Relaxed structures: P63/mmc WS2(0001) on R-3 MgTiO3(0001)

7 cells of WS2(0001) on 3 of MgTiO3(0001), with [1-540] along [10-10]; the film is strained by +4.3% and +4.3% in the plane and −1.5% along its normal. The learned potential PET-MAD placed the film on the substrate, for up to three pairs of terminations. DFT then relaxed up to 6 Å on each side of the interface, with the rest of the substrate held and the rest of the film rigid, and the same atoms of each slab alone.

The interface (24 Mg, 72 O, 56 S, 24 Ti and 28 W atoms), relaxed in r2SCAN+rVV10:
204
Lattice="0 8.7375 0 -7.5669 -4.3688 0 0 0 56" pbc="T T F"
Mg -5.047 -0.001 7.579
Mg -0.003 -0.001 7.579
Mg -2.525 4.367 7.579
O -5.937 -1.639 7.91
O -3.183 0.048 7.909
O -6.02 1.589 7.908
O -0.976 1.589 7.908
O -3.414 2.729 7.91
O -5.705 4.417 7.909
O -0.661 4.417 7.909
O -3.498 5.957 7.908
O -0.892 7.098 7.91
Ti -2.526 -1.457 8.733
Ti -5.048 2.912 8.733
Ti -0.003 2.912 8.733
Ti -5.048 -2.913 9.242
Ti -2.525 1.456 9.242
Ti -0.003 5.825 9.242
O -6.719 -2.778 10.107
O -4.091 -1.531 10.106
O -6.847 -0.061 10.105
O -1.802 -0.061 10.105
O -4.197 1.591 10.107
O -6.613 2.838 10.106
O -1.569 2.838 10.106
O -4.325 4.308 10.105
O -1.675 5.959 10.107
Mg -5.045 0.001 11.057
Mg -0.001 0.001 11.057
Mg -2.523 4.369 11.057
Mg -2.523 -1.456 11.599
Mg -5.045 2.913 11.599
Mg 0 2.913 11.599
O -5.741 -1.374 12.523
O -3.506 0.084 12.523
O -5.886 1.29 12.523
O -0.842 1.29 12.523
O -3.219 2.995 12.523
O -6.029 4.453 12.523
O -0.984 4.453 12.523
O -3.364 5.659 12.523
O -0.697 7.363 12.523
Ti -5.045 -2.913 13.325
Ti -2.522 1.456 13.325
Ti 0 5.825 13.325
Ti -5.045 0 13.938
Ti 0 0 13.938
Ti -2.522 4.369 13.938
O -6.583 -2.996 14.741
O -4.348 -1.538 14.741
O -6.725 0.166 14.741
O -1.681 0.166 14.741
O -4.061 1.372 14.741
O -6.87 2.83 14.741
O -1.826 2.83 14.741
O -4.203 4.535 14.741
O -1.538 5.741 14.741
Mg -2.522 -1.456 15.637
Mg -5.045 2.913 15.637
Mg 0 2.913 15.637
Mg -5.045 -2.913 16.228
Mg -2.522 1.456 16.228
Mg 0 5.825 16.228
O -6.029 -1.372 17.124
O -3.364 -0.166 17.124
O -5.741 1.538 17.124
O -0.697 1.538 17.124
O -3.506 2.996 17.124
O -5.886 4.203 17.124
O -0.842 4.203 17.124
O -3.219 5.907 17.124
O -0.984 7.365 17.124
Ti -5.045 0 17.926
Ti 0 0 17.926
Ti -2.522 4.369 17.926
Ti -2.522 -1.456 18.54
Ti -5.045 2.913 18.54
Ti 0 2.913 18.54
O -6.87 -2.995 19.342
O -4.203 -1.29 19.342
O -6.583 -0.084 19.342
O -1.538 -0.084 19.342
O -4.348 1.374 19.342
O -6.725 3.078 19.342
O -1.681 3.078 19.342
O -4.061 4.285 19.342
O -1.826 5.743 19.342
Mg -5.046 -2.913 20.255
Mg -7.565 1.456 20.258
Mg -2.523 1.458 20.258
Mg -5.043 -0.002 20.812
Mg -0.004 0.001 20.813
Mg -2.523 4.373 20.815
O -3.369 2.769 21.747
O -5.762 4.43 21.748
O -5.901 -1.597 21.758
O -3.235 0.061 21.767
O -6.004 1.529 21.751
O -0.959 1.537 21.763
O -0.714 4.433 21.762
O -3.481 5.913 21.764
O -0.854 7.144 21.773
Ti -7.566 -1.454 22.645
Ti -5.043 2.911 22.619
Ti -2.529 -1.45 22.651
Ti -5.054 -2.908 23.115
Ti -2.513 1.466 23.121
Ti -0.005 5.817 23.119
O -6.693 -2.762 23.947
O -4.141 1.652 23.948
O -6.58 2.758 23.946
O -4.382 4.327 23.925
O -4.098 -1.579 23.967
O -6.898 -0.051 23.961
O -1.866 -0.038 23.978
O -1.558 2.801 23.959
O -1.631 6.007 23.976
Mg -5.041 0.031 24.327
Mg -7.565 4.333 24.309
Mg -2.534 4.378 24.34
S -6.132 -2.039 26.986
S -2.894 -1.427 26.974
S -5.061 1.043 26.984
S -1.817 1.693 26.987
S -7.237 3.589 26.985
S -3.954 4.202 26.986
S -0.741 4.81 26.985
W -6.506 -0.183 28.513
W -3.248 0.438 28.507
W -0.014 1.088 28.511
W -5.413 2.946 28.477
W -2.171 3.562 28.519
W -4.332 6.073 28.509
W -1.106 6.688 28.501
S -6.135 -2.046 30.036
S -2.893 -1.426 30.034
S -5.059 1.08 30.013
S -1.815 1.69 30.038
S -7.212 3.567 30.009
S -3.986 4.186 30.021
S -0.738 4.821 30.033
S -6.516 -0.165 33.129
S -3.273 0.459 33.129
S -0.03 1.083 33.129
S -5.435 2.956 33.129
S -2.192 3.58 33.129
S -4.354 6.076 33.129
S -1.111 6.7 33.129
W -6.157 -2.037 34.654
W -2.914 -1.413 34.654
W -5.076 1.083 34.654
W -1.833 1.707 34.654
W -7.238 3.58 34.654
W -3.995 4.204 34.654
W -0.752 4.828 34.654
S -6.515 -0.166 36.18
S -3.272 0.458 36.18
S -0.029 1.082 36.18
S -5.434 2.955 36.18
S -2.191 3.579 36.18
S -4.353 6.075 36.18
S -1.11 6.699 36.18
S -6.157 -2.038 39.249
S -2.914 -1.414 39.249
S -5.076 1.082 39.249
S -1.833 1.706 39.249
S -7.238 3.578 39.249
S -3.995 4.203 39.249
S -0.752 4.827 39.249
W -6.516 -0.166 40.774
W -3.273 0.458 40.774
W -0.03 1.082 40.774
W -5.435 2.954 40.774
W -2.192 3.578 40.774
W -4.354 6.075 40.774
W -1.111 6.699 40.774
S -6.156 -2.039 42.298
S -2.913 -1.415 42.298
S -5.075 1.082 42.298
S -1.832 1.706 42.298
S -7.237 3.578 42.298
S -3.994 4.202 42.298
S -0.751 4.826 42.298
S -6.514 -0.158 45.369
S -3.271 0.466 45.369
S -0.028 1.09 45.369
S -5.433 2.963 45.369
S -2.19 3.587 45.369
S -4.352 6.083 45.369
S -1.109 6.707 45.369
W -6.154 -2.032 46.894
W -2.911 -1.408 46.894
W -5.073 1.089 46.894
W -1.83 1.713 46.894
W -7.235 3.585 46.894
W -3.992 4.209 46.894
W -0.749 4.833 46.894
S -6.515 -0.16 48.42
S -3.272 0.464 48.42
S -0.029 1.088 48.42
S -5.434 2.96 48.42
S -2.191 3.584 48.42
S -4.353 6.081 48.42
S -1.11 6.705 48.42

The strained slab of P63/mmc WS2(0001) alone (56 S and 28 W atoms), relaxed in r2SCAN+rVV10:
84
Lattice="0 8.7375 0 -7.5669 -4.3688 0 0 0 34.56" pbc="T T F"
S -6.156 -2.01 6.569
S -2.913 -1.386 6.569
S -5.075 1.11 6.569
S -1.832 1.734 6.569
S -7.237 3.607 6.569
S -3.994 4.231 6.569
S -0.751 4.855 6.569
W -6.516 -0.137 8.088
W -3.273 0.487 8.088
W -0.03 1.111 8.088
W -5.435 2.983 8.088
W -2.192 3.607 8.088
W -4.354 6.104 8.088
W -1.111 6.728 8.088
S -6.156 -2.01 9.607
S -2.913 -1.386 9.607
S -5.075 1.11 9.607
S -1.832 1.734 9.607
S -7.237 3.606 9.607
S -3.994 4.231 9.607
S -0.751 4.855 9.607
S -6.516 -0.165 12.694
S -3.273 0.459 12.694
S -0.03 1.083 12.694
S -5.435 2.955 12.694
S -2.192 3.58 12.694
S -4.354 6.076 12.694
S -1.111 6.7 12.694
W -6.157 -2.038 14.219
W -2.914 -1.413 14.219
W -5.076 1.083 14.219
W -1.833 1.707 14.219
W -7.238 3.579 14.219
W -3.995 4.203 14.219
W -0.752 4.827 14.219
S -6.515 -0.166 15.744
S -3.272 0.458 15.744
S -0.029 1.082 15.744
S -5.434 2.954 15.744
S -2.191 3.579 15.744
S -4.353 6.075 15.744
S -1.11 6.699 15.744
S -6.157 -2.039 18.813
S -2.914 -1.415 18.813
S -5.076 1.082 18.813
S -1.833 1.706 18.813
S -7.237 3.578 18.813
S -3.994 4.202 18.813
S -0.751 4.826 18.813
W -6.516 -0.166 20.338
W -3.273 0.458 20.338
W -0.03 1.082 20.338
W -5.435 2.954 20.338
W -2.192 3.578 20.338
W -4.354 6.075 20.338
W -1.111 6.699 20.338
S -6.156 -2.039 21.862
S -2.913 -1.415 21.862
S -5.075 1.081 21.862
S -1.832 1.706 21.862
S -7.237 3.578 21.862
S -3.994 4.202 21.862
S -0.751 4.826 21.862
S -6.514 -0.158 24.933
S -3.271 0.466 24.933
S -0.028 1.09 24.933
S -5.433 2.962 24.933
S -2.19 3.586 24.933
S -4.352 6.083 24.933
S -1.109 6.707 24.933
W -6.154 -2.032 26.458
W -2.911 -1.408 26.458
W -5.073 1.088 26.458
W -1.83 1.712 26.458
W -7.235 3.585 26.458
W -3.992 4.209 26.458
W -0.749 4.833 26.458
S -6.514 -0.161 27.984
S -3.271 0.464 27.984
S -0.029 1.088 27.984
S -5.433 2.96 27.984
S -2.19 3.584 27.984
S -4.352 6.08 27.984
S -1.109 6.705 27.984
